Monoclinic Bi4As2Se3S from first principles

This crystal was modelled from Bi2AsS2 (C2/m; itself a constructed crystal) by replacing 75% of the S by Se in an ordered pattern.

Our DFT code relaxed the cell in r2SCAN, with our DFT code's soft PAW datasets, plane waves to 500 eV, Gaussian smearing of 0.02 eV. That geometry also served for the hybrid HSE06 (VASP). A copy was also relaxed with PBEsol (our DFT code).

Computing times, on virtual CPUs of a shared AMD EPYC server
Method | k-points | One run
r2SCAN (our DFT code) | 7×7×2 | 2.7 min on 1 CPU
PBEsol (our DFT code) | 7×7×2 | 96 s on 1 CPU
HSE06 (VASP) | 4×4×1 | not given
PBEsol0 (our DFT code) | 5×5×2 | 2.6 min on 2 CPUs
One run is the wall time to compute the 10-atom cell from scratch, at fixed geometry with those k-points, plus any analysis of its bands, orbitals and charges, which differs between methods. Semilocal runs correct the energies, forces and stresses of PBEsol0 (our DFT code) for a coarse k-mesh, and a single run's time leaves them out.

Spin-orbit coupling is left out of the properties listed below, though the crystal holds Bi. The formation energy's elemental references include the S8 molecule.

The crystal is monoclinic (Cm). Its primitive cell in fractional coordinates:
a, b, c = 5.961, 5.961, 13.239 Å; α, β, γ = 111.26°, 111.26°, 40.66°
Se 0.3381 0.3381 0.4189
Se 0.4797 0.4797 0.7672
Se 0.5184 0.5184 0.2358
S 0.6716 0.6716 0.5747
As 0.1102 0.1102 0.009
As 0.885 0.885 0.9904
Bi 0.092 0.092 0.4027
Bi 0.9097 0.9097 0.6015
Bi 0.28 0.28 0.8399
Bi 0.7154 0.7154 0.1598

Band gap (eV): r2SCAN gives 0.40, HSE06 gives 0.58, PBEsol gives 0.00
Formation energy (eV/atom): r2SCAN gives −0.279, PBEsol gives −0.228
Volume per atom (Å³): r2SCAN gives 28.27, PBEsol gives 26.34
Bulk modulus (GPa): PBEsol gives 39
Harmonic-mean hole mass (m_e): r2SCAN gives 0.30

In r2SCAN the valence edge is mainly Bi p and As p; the conduction edge is mainly Bi p. The hybrid PBEsol0 in our DFT code disagrees on the band gap, giving 1.06 eV. The machine-learned potential SevenNet-l3i5 disagrees on the bulk modulus, giving 19 GPa.

At 0 K, r2SCAN finds no imaginary vibration at the zone centre.